Relaxed structures from a DFT study of BuNH2 adsorbed on β-Si3N4(0001) with 6.0 NH2 and 6.0 NH per nm²

They can include metastable forms and reference structures, such as a clean host or a free molecule. Learned potentials proposed many of the starting structures, and made any amorphous part.

A slab (C4H56N70Si45), relaxed in r2SCAN+rVV10 with the first 60 atoms held:
175
Lattice="13.1581 0 0 -6.5791 11.3953 0 0 0 30" pbc="T T F"
H 10.907 0.976 5
H 6.859 1.361 5
H 1.971 1.461 5
H 4.328 4.775 5
H 0.28 5.159 5
H 8.55 5.26 5
H -2.251 8.573 5
H 6.859 8.957 5
H 1.971 9.058 5
H 4.546 1.866 5.36
H -0.657 2.727 5.36
H 9.268 3.005 5.359
H -2.033 5.664 5.36
H 5.922 6.525 5.36
H 2.689 6.803 5.359
H 4.546 9.463 5.36
H -0.657 10.323 5.36
H -3.89 10.602 5.359
N 8.772 0 6.197
Si 10.487 0.212 6.197
Si 7.731 1.379 6.197
Si 1.52 2.207 6.197
N -0.203 2.392 6.197
N 4.609 2.426 6.197
N 8.752 2.779 6.197
N 2.193 3.798 6.197
Si 3.908 4.011 6.197
Si 1.152 5.177 6.197
Si 8.099 6.006 6.197
N -1.97 6.225 6.197
N 6.376 6.191 6.197
N 2.173 6.577 6.197
N -4.386 7.597 6.197
Si -2.672 7.809 6.197
Si 7.731 8.975 6.197
Si 1.52 9.804 6.197
N -0.203 9.989 6.197
N 4.609 10.023 6.197
N -4.406 10.375 6.197
N 4.386 0 7.649
N 10.985 1.02 7.649
N 1.97 1.372 7.649
N 6.782 1.406 7.649
Si 5.059 1.591 7.649
Si -1.152 2.42 7.649
Si 9.251 3.586 7.649
N -2.193 3.799 7.649
N 4.406 4.818 7.649
N 0.203 5.205 7.649
N 8.549 5.171 7.649
Si -1.52 5.389 7.649
Si 5.427 6.218 7.649
Si 2.672 7.384 7.649
N 4.386 7.597 7.649
N -2.173 8.617 7.649
N 1.97 8.969 7.649
N 6.782 9.003 7.649
Si 5.059 9.188 7.649
Si -1.152 10.017 7.649
Si -3.908 11.183 7.649
N 8.772 0 9.13
Si 10.493 0.2 9.102
Si 7.738 1.39 9.101
Si 1.506 2.208 9.102
N -0.218 2.391 9.095
N 4.616 2.412 9.095
N 8.76 2.792 9.095
N 2.193 3.798 9.131
Si 3.914 3.999 9.102
Si 1.159 5.189 9.102
Si 8.085 6.006 9.102
N -1.961 6.212 9.095
N 6.36 6.189 9.095
N 2.181 6.59 9.095
N -4.386 7.597 9.131
Si -2.665 7.797 9.101
Si 7.738 8.987 9.102
Si 1.506 9.804 9.103
N -0.219 9.989 9.095
N 4.617 10.01 9.095
N -4.399 10.389 9.095
N 10.991 1.003 10.556
N 1.952 1.376 10.557
N 6.793 1.421 10.555
Si 5.074 1.587 10.556
Si -1.162 2.407 10.557
Si 9.249 3.603 10.555
N -2.191 3.799 10.647
N 4.412 4.799 10.558
N 0.217 5.218 10.557
N 8.533 5.175 10.556
Si -1.502 5.385 10.556
Si 5.416 6.206 10.557
Si 2.667 7.4 10.558
N 4.386 7.596 10.649
N -2.167 8.599 10.555
N 1.949 8.972 10.558
N 6.794 9.016 10.556
Si 5.074 9.184 10.557
Si -1.163 10.005 10.555
Si -3.913 11.198 10.558
N 4.385 -0.001 10.651
N -0.158 2.417 11.94
N 4.563 2.45 11.941
N 8.759 2.727 11.937
N -2.017 6.25 11.938
N 6.422 6.216 11.939
N 2.176 6.522 11.939
N -0.157 10.022 11.939
N 4.562 10.049 11.938
N -4.407 10.32 11.94
Si 10.477 0.227 12.02
Si 7.729 1.366 12.012
Si 1.537 2.208 12.021
Si 3.899 4.024 12.021
Si 1.145 5.16 12.02
Si 8.116 6.006 12.019
Si -2.683 7.821 12.015
Si 7.72 8.958 12.02
Si 1.541 9.806 12.023
N 8.772 0.003 12.174
N 2.194 3.797 12.185
N -4.387 7.596 12.183
H 4.142 1.817 12.621
H 9.518 2.676 12.616
H -0.499 3.091 12.624
H -2.436 5.617 12.619
H 2.931 6.479 12.622
H 6.084 6.896 12.619
H 4.141 9.419 12.621
H -3.648 10.275 12.62
H -0.499 10.716 12.602
N 10.908 1.126 13.432
N 6.739 1.312 13.436
N 2.1 1.373 13.429
N 4.339 4.925 13.429
N 0.143 5.089 13.427
N 8.68 5.177 13.428
N -2.237 8.723 13.424
N 6.714 8.88 13.422
N 2.101 8.985 13.432
H 6.074 2.067 13.537
H 1.774 0.427 13.565
H 11.887 1.325 13.578
H 8.376 4.223 13.561
H 5.318 5.135 13.563
H -0.526 5.834 13.559
H 1.809 8.028 13.567
H -1.252 8.908 13.553
H 6.043 9.622 13.559
H 10.466 0.796 14.28
H 7.297 1.207 14.275
H 2.041 1.909 14.284
H 3.906 4.606 14.284
H 0.637 4.877 14.283
H 8.614 5.711 14.282
H -2.665 8.384 14.275
H 7.201 8.66 14.28
H 2.043 9.522 14.29
H 0.04 10.614 14.769
H -4.237 10.023 15.139
H 4.379 0.091 15.152
N 0.273 10.498 15.751
H 0.057 9.536 15.985
C -4.178 9.976 16.229
C -2.057 11.357 16.233
H -2.17 9.209 16.292
H 6.381 1.033 16.36
C 6.018 0.016 16.537
H -4.651 9.046 16.557
H -4.769 10.805 16.626
H 4.023 0.812 16.716
C -2.728 10.067 16.685
H -0.383 11.203 17.597
H -2.672 9.99 17.777

A slab (C4H56N70Si45), relaxed in r2SCAN+rVV10 with the first 60 atoms held:
175
Lattice="13.1581 0 0 -6.5791 11.3953 0 0 0 30" pbc="T T F"
H 10.907 0.976 5
H 6.859 1.361 5
H 1.971 1.461 5
H 4.328 4.775 5
H 0.28 5.159 5
H 8.55 5.26 5
H -2.251 8.573 5
H 6.859 8.957 5
H 1.971 9.058 5
H 4.546 1.866 5.36
H -0.657 2.727 5.36
H 9.268 3.005 5.359
H -2.033 5.664 5.36
H 5.922 6.525 5.36
H 2.689 6.803 5.359
H 4.546 9.463 5.36
H -0.657 10.323 5.36
H -3.89 10.602 5.359
N 8.772 0 6.197
Si 10.487 0.212 6.197
Si 7.731 1.379 6.197
Si 1.52 2.207 6.197
N -0.203 2.392 6.197
N 4.609 2.426 6.197
N 8.752 2.779 6.197
N 2.193 3.798 6.197
Si 3.908 4.011 6.197
Si 1.152 5.177 6.197
Si 8.099 6.006 6.197
N -1.97 6.225 6.197
N 6.376 6.191 6.197
N 2.173 6.577 6.197
N -4.386 7.597 6.197
Si -2.672 7.809 6.197
Si 7.731 8.975 6.197
Si 1.52 9.804 6.197
N -0.203 9.989 6.197
N 4.609 10.023 6.197
N -4.406 10.375 6.197
N 4.386 0 7.649
N 10.985 1.02 7.649
N 1.97 1.372 7.649
N 6.782 1.406 7.649
Si 5.059 1.591 7.649
Si -1.152 2.42 7.649
Si 9.251 3.586 7.649
N -2.193 3.799 7.649
N 4.406 4.818 7.649
N 0.203 5.205 7.649
N 8.549 5.171 7.649
Si -1.52 5.389 7.649
Si 5.427 6.218 7.649
Si 2.672 7.384 7.649
N 4.386 7.597 7.649
N -2.173 8.617 7.649
N 1.97 8.969 7.649
N 6.782 9.003 7.649
Si 5.059 9.188 7.649
Si -1.152 10.017 7.649
Si -3.908 11.183 7.649
N 8.772 0.001 9.129
Si 10.493 0.201 9.104
Si 7.738 1.39 9.102
Si 1.506 2.208 9.102
N -0.219 2.392 9.095
N 4.617 2.413 9.096
N 8.759 2.793 9.095
N 2.193 3.799 9.131
Si 3.914 3.998 9.102
Si 1.159 5.189 9.102
Si 8.085 6.007 9.1
N -1.962 6.21 9.096
N 6.36 6.191 9.094
N 2.18 6.591 9.095
N -4.386 7.597 9.131
Si -2.664 7.797 9.102
Si 7.738 8.988 9.102
Si 1.507 9.806 9.102
N -0.219 9.988 9.095
N 4.617 10.01 9.094
N -4.398 10.389 9.095
N 10.99 1 10.557
N 1.957 1.378 10.555
N 6.796 1.422 10.557
Si 5.077 1.587 10.558
Si -1.164 2.404 10.558
Si 9.245 3.601 10.557
N 4.412 4.801 10.556
N 0.216 5.218 10.557
N 8.531 5.175 10.554
Si -1.504 5.383 10.557
Si 5.413 6.209 10.554
Si 2.666 7.402 10.557
N 4.385 7.598 10.648
N -2.168 8.599 10.557
N 1.953 8.975 10.556
N 6.795 9.016 10.556
Si 5.074 9.186 10.556
Si -1.161 10.004 10.557
Si -3.909 11.199 10.556
N 4.388 0 10.651
N 10.964 3.797 10.653
N -0.151 2.421 11.934
N 4.568 2.454 11.942
N 8.749 2.73 11.944
N 6.419 6.224 11.936
N -2.019 6.25 11.939
N 2.171 6.525 11.939
N -0.155 10.01 11.939
N 4.568 10.051 11.937
N -4.404 10.325 11.939
Si 10.481 0.228 12.03
Si 7.724 1.361 12.02
Si 1.541 2.209 12.018
Si 3.901 4.026 12.02
Si 1.147 5.16 12.018
Si 8.113 6.015 12.009
Si -2.682 7.825 12.02
Si 7.722 8.964 12.019
Si 1.542 9.807 12.02
N 8.773 0.002 12.177
N 2.197 3.799 12.185
N -4.387 7.6 12.184
H 4.148 1.821 12.622
H 9.525 2.661 12.603
H -0.498 3.084 12.624
H -2.437 5.616 12.618
H 2.924 6.488 12.624
H 6.082 6.907 12.615
H 4.162 9.419 12.626
H -3.65 10.283 12.623
H -0.499 10.684 12.623
N 10.919 1.12 13.424
N 6.733 1.282 13.432
N 2.102 1.378 13.428
N 4.34 4.93 13.428
N 0.143 5.093 13.428
N 8.664 5.176 13.421
N -2.242 8.72 13.433
N 6.725 8.894 13.431
N 2.106 8.983 13.429
H 8.333 4.226 13.526
H 1.779 0.431 13.563
H 11.885 1.347 13.595
H 6.052 2.006 13.604
H 5.319 5.143 13.558
H -0.51 5.854 13.553
H 1.787 8.041 13.594
H -1.262 8.92 13.573
H 6.061 9.643 13.569
H 7.203 0.974 14.271
H 10.362 1.057 14.268
H 2.028 1.917 14.28
H 3.912 4.606 14.284
H 0.646 4.899 14.283
H 8.549 5.709 14.272
H -2.682 8.401 14.285
H 7.228 8.685 14.282
H 2.115 9.537 14.273
H 10.502 3.522 14.754
H -2.195 5.869 15.132
H 8.473 2.546 15.468
C 10.334 3.308 15.813
N 9.339 2.233 15.896
H 11.282 2.921 16.203
H 8.948 4.888 16.245
C -2.234 5.742 16.219
C 9.967 4.599 16.535
H -1.22 5.466 16.531
H -3.629 7.372 16.538
H -1.933 7.857 16.637
H 9.122 2.034 16.866
C -2.636 7.056 16.875
H 9.934 4.425 17.619
H -2.678 6.961 17.962

A slab (C4H56N70Si45), relaxed in r2SCAN+rVV10 with the first 60 atoms held:
175
Lattice="13.1581 0 0 -6.5791 11.3953 0 0 0 30" pbc="T T F"
H 10.907 0.976 5
H 6.859 1.361 5
H 1.971 1.461 5
H 4.328 4.775 5
H 0.28 5.159 5
H 8.55 5.26 5
H -2.251 8.573 5
H 6.859 8.957 5
H 1.971 9.058 5
H 4.546 1.866 5.36
H -0.657 2.727 5.36
H 9.268 3.005 5.359
H -2.033 5.664 5.36
H 5.922 6.525 5.36
H 2.689 6.803 5.359
H 4.546 9.463 5.36
H -0.657 10.323 5.36
H -3.89 10.602 5.359
N 8.772 0 6.197
Si 10.487 0.212 6.197
Si 7.731 1.379 6.197
Si 1.52 2.207 6.197
N -0.203 2.392 6.197
N 4.609 2.426 6.197
N 8.752 2.779 6.197
N 2.193 3.798 6.197
Si 3.908 4.011 6.197
Si 1.152 5.177 6.197
Si 8.099 6.006 6.197
N -1.97 6.225 6.197
N 6.376 6.191 6.197
N 2.173 6.577 6.197
N -4.386 7.597 6.197
Si -2.672 7.809 6.197
Si 7.731 8.975 6.197
Si 1.52 9.804 6.197
N -0.203 9.989 6.197
N 4.609 10.023 6.197
N -4.406 10.375 6.197
N 4.386 0 7.649
N 10.985 1.02 7.649
N 1.97 1.372 7.649
N 6.782 1.406 7.649
Si 5.059 1.591 7.649
Si -1.152 2.42 7.649
Si 9.251 3.586 7.649
N -2.193 3.799 7.649
N 4.406 4.818 7.649
N 0.203 5.205 7.649
N 8.549 5.171 7.649
Si -1.52 5.389 7.649
Si 5.427 6.218 7.649
Si 2.672 7.384 7.649
N 4.386 7.597 7.649
N -2.173 8.617 7.649
N 1.97 8.969 7.649
N 6.782 9.003 7.649
Si 5.059 9.188 7.649
Si -1.152 10.017 7.649
Si -3.908 11.183 7.649
Si 10.493 0.199 9.099
Si 7.74 1.389 9.1
Si 1.506 2.207 9.106
N -0.219 2.39 9.094
N 4.617 2.414 9.095
N 8.759 2.792 9.095
N 2.192 3.797 9.128
Si 3.911 4 9.102
Si 1.158 5.188 9.104
Si 8.084 6.007 9.102
N -1.961 6.212 9.095
N 6.359 6.189 9.096
N 2.182 6.59 9.094
N -4.387 7.598 9.131
Si -2.665 7.796 9.101
Si 7.739 8.989 9.103
Si 1.506 9.804 9.102
N -0.22 9.989 9.096
N 4.617 10.009 9.095
N -4.398 10.392 9.098
N 2.193 11.394 9.129
N 10.986 1.003 10.551
N 1.948 1.379 10.566
N 6.798 1.414 10.555
Si 5.079 1.587 10.55
Si -1.167 2.409 10.552
Si 9.247 3.604 10.555
N -2.194 3.8 10.647
N 4.408 4.799 10.557
N 0.219 5.218 10.557
N 8.53 5.175 10.557
Si -1.499 5.386 10.557
Si 5.415 6.203 10.559
Si 2.667 7.398 10.555
N 4.387 7.594 10.649
N -2.172 8.602 10.556
N 1.952 8.973 10.556
N 6.795 9.019 10.558
Si 5.074 9.181 10.555
Si -1.165 10.005 10.556
Si -3.915 11.203 10.561
N 4.386 0.002 10.656
N -0.167 2.415 11.933
N 4.582 2.466 11.931
N 8.754 2.726 11.937
N 6.42 6.21 11.942
N -2.018 6.254 11.934
N 2.171 6.525 11.935
N -0.158 10.015 11.938
N 4.559 10.047 11.934
N -4.398 10.319 11.946
Si 10.475 0.224 12.01
Si 7.727 1.362 12.017
Si 1.524 2.217 12.035
Si 3.892 4.031 12.024
Si 1.139 5.164 12.033
Si 8.116 6.005 12.022
Si -2.684 7.822 12.017
Si 7.721 8.959 12.022
Si 1.537 9.802 12.02
N 2.193 3.798 12.176
N 8.77 7.597 12.185
N 2.191 11.393 12.183
H 9.512 2.68 12.618
H -0.512 3.085 12.62
H -2.41 5.621 12.629
H 2.917 6.5 12.628
H 6.076 6.881 12.628
H 4.146 9.415 12.62
H -3.623 10.233 12.604
H -0.506 10.678 12.628
H 4.324 1.822 12.669
N 10.921 1.123 13.417
N 6.737 1.313 13.443
N 4.323 4.909 13.441
N 0.156 5.1 13.431
N 8.68 5.174 13.431
N -2.244 8.728 13.426
N 6.718 8.891 13.428
N 2.093 8.973 13.431
H 1.83 0.4 13.507
N 1.883 1.41 13.521
H 11.908 1.298 13.554
H 6.174 2.132 13.626
H 8.364 4.224 13.565
H 5.289 5.126 13.628
H -0.509 5.836 13.604
H 1.772 8.027 13.576
H -1.259 8.909 13.561
H 6.056 9.643 13.56
H 2.677 1.722 14.06
H 10.489 0.783 14.264
H 7.258 1.05 14.27
H 0.545 4.704 14.283
H 3.792 4.707 14.275
H 8.614 5.709 14.286
H -2.672 8.389 14.277
H 7.218 8.689 14.283
H 2.039 9.516 14.283
H -1.406 3.529 14.993
H 0.715 2.502 15.212
H 9.635 2.537 15.547
N 0.458 3.25 15.857
H 11.771 1.228 16.02
C -0.995 3.337 15.99
H 9.478 0.144 16.307
C 11.465 2.117 16.584
C 9.946 2.25 16.559
H -1.233 4.221 16.594
H 0.882 3.031 16.752
C 9.227 0.974 16.976
H 8.142 1.096 16.963
H 9.644 3.075 17.214
H 11.808 1.955 17.614
H 9.514 0.669 17.985

A slab (C4H56N70Si45), relaxed in r2SCAN+rVV10 with the first 60 atoms held:
175
Lattice="13.1581 0 0 -6.5791 11.3953 0 0 0 30" pbc="T T F"
H 10.907 0.976 5
H 6.859 1.361 5
H 1.971 1.461 5
H 4.328 4.775 5
H 0.28 5.159 5
H 8.55 5.26 5
H -2.251 8.573 5
H 6.859 8.957 5
H 1.971 9.058 5
H 4.546 1.866 5.36
H -0.657 2.727 5.36
H 9.268 3.005 5.359
H -2.033 5.664 5.36
H 5.922 6.525 5.36
H 2.689 6.803 5.359
H 4.546 9.463 5.36
H -0.657 10.323 5.36
H -3.89 10.602 5.359
N 8.772 0 6.197
Si 10.487 0.212 6.197
Si 7.731 1.379 6.197
Si 1.52 2.207 6.197
N -0.203 2.392 6.197
N 4.609 2.426 6.197
N 8.752 2.779 6.197
N 2.193 3.798 6.197
Si 3.908 4.011 6.197
Si 1.152 5.177 6.197
Si 8.099 6.006 6.197
N -1.97 6.225 6.197
N 6.376 6.191 6.197
N 2.173 6.577 6.197
N -4.386 7.597 6.197
Si -2.672 7.809 6.197
Si 7.731 8.975 6.197
Si 1.52 9.804 6.197
N -0.203 9.989 6.197
N 4.609 10.023 6.197
N -4.406 10.375 6.197
N 4.386 0 7.649
N 10.985 1.02 7.649
N 1.97 1.372 7.649
N 6.782 1.406 7.649
Si 5.059 1.591 7.649
Si -1.152 2.42 7.649
Si 9.251 3.586 7.649
N -2.193 3.799 7.649
N 4.406 4.818 7.649
N 0.203 5.205 7.649
N 8.549 5.171 7.649
Si -1.52 5.389 7.649
Si 5.427 6.218 7.649
Si 2.672 7.384 7.649
N 4.386 7.597 7.649
N -2.173 8.617 7.649
N 1.97 8.969 7.649
N 6.782 9.003 7.649
Si 5.059 9.188 7.649
Si -1.152 10.017 7.649
Si -3.908 11.183 7.649
N 8.772 0 9.132
Si 10.493 0.2 9.102
Si 7.738 1.39 9.101
Si 1.506 2.209 9.1
N -0.219 2.392 9.094
N 4.617 2.413 9.094
N 8.759 2.793 9.095
N 2.193 3.799 9.131
Si 3.914 4 9.105
Si 1.159 5.19 9.103
Si 8.084 6.007 9.102
N -1.961 6.212 9.095
N 6.36 6.191 9.095
N 2.182 6.591 9.096
N -4.386 7.597 9.132
Si -2.665 7.797 9.102
Si 7.738 8.987 9.102
Si 1.506 9.804 9.103
N -0.219 9.988 9.095
N 4.618 10.011 9.095
N -4.398 10.388 9.094
N 10.989 1.004 10.556
N 1.951 1.373 10.553
N 6.794 1.419 10.555
Si 5.074 1.585 10.553
Si -1.166 2.411 10.554
Si 9.245 3.604 10.556
N -2.195 3.801 10.646
N 4.413 4.8 10.561
N 0.217 5.22 10.558
N 8.53 5.177 10.558
Si -1.503 5.386 10.557
Si 5.416 6.207 10.557
Si 2.669 7.399 10.559
N 4.387 7.598 10.648
N -2.167 8.598 10.556
N 1.951 8.972 10.558
N 6.796 9.02 10.558
Si 5.076 9.185 10.557
Si -1.163 10.004 10.555
Si -3.911 11.197 10.554
N -2.193 11.393 10.647
N -0.161 2.426 11.935
N 4.557 2.446 11.933
N 8.752 2.727 11.937
N -2.018 6.249 11.939
N 6.423 6.227 11.938
N 2.181 6.52 11.942
N -0.157 10.021 11.937
N 4.559 10.051 11.937
N -4.401 10.322 11.939
Si 10.475 0.229 12.019
Si 7.722 1.365 12.017
Si 1.533 2.212 12.008
Si 3.9 4.023 12.027
Si 1.148 5.16 12.021
Si 8.116 6.011 12.022
Si -2.679 7.823 12.019
Si 7.724 8.962 12.022
Si 1.537 9.807 12.02
N 8.77 0.002 12.186
N 2.194 3.794 12.176
N -4.384 7.6 12.189
H 4.154 1.812 12.619
H 9.507 2.684 12.621
H -0.494 3.111 12.614
H -2.436 5.616 12.621
H 2.933 6.471 12.63
H 6.082 6.904 12.62
H 4.141 9.418 12.618
H -3.644 10.276 12.621
H -0.501 10.691 12.623
N 10.916 1.132 13.426
N 6.724 1.311 13.434
N 2.057 1.367 13.431
N 4.351 4.899 13.446
N 0.149 5.088 13.431
N 8.676 5.178 13.429
N -2.225 8.723 13.425
N 6.719 8.9 13.426
N 2.098 8.976 13.427
H 1.707 0.421 13.523
H 5.335 5.13 13.507
H -1.24 8.913 13.544
H 11.895 1.348 13.551
H 6.092 2.089 13.57
H 8.357 4.23 13.564
H -0.52 5.833 13.56
H 1.799 8.02 13.562
H 6.044 9.642 13.55
H 10.495 0.803 14.284
H 7.258 1.128 14.274
H 1.859 1.901 14.269
H 4.063 4.416 14.291
H 0.661 4.901 14.282
H 8.607 5.715 14.283
H -2.64 8.382 14.282
H 7.202 8.689 14.287
H 2.044 9.508 14.284
H 3.917 1.452 14.804
H -3.299 10.684 15.185
N 4.263 1.912 15.642
H 5.198 1.551 15.803
H -4.313 8.488 15.799
H -4.875 10.929 15.916
C -3.851 10.594 16.126
H 2.395 1.936 16.546
C -3.869 9.134 16.561
C 3.407 1.584 16.78
H -2.856 8.771 16.752
C 3.346 0.109 17.18
H -2.216 11.159 17.406
H -4.443 9 17.481
H 3.741 2.175 17.638
H 2.777 0.019 18.115

The free adsorbate (C4H11N), relaxed in r2SCAN+rVV10:
16
C4H11N
C -2.14 -0.626 -0.004
C -0.654 -0.579 0.325
C -0.002 0.736 -0.085
C 1.488 0.822 0.249
N 2.363 -0.136 -0.424
H -2.68 0.174 0.507
H -2.305 -0.499 -1.077
H -2.589 -1.575 0.292
H -0.507 -0.728 1.401
H -0.147 -1.412 -0.173
H -0.523 1.564 0.412
H -0.139 0.89 -1.163
H 1.852 1.826 0.013
H 1.624 0.693 1.327
H 2.11 -1.084 -0.172
H 2.249 -0.066 -1.429
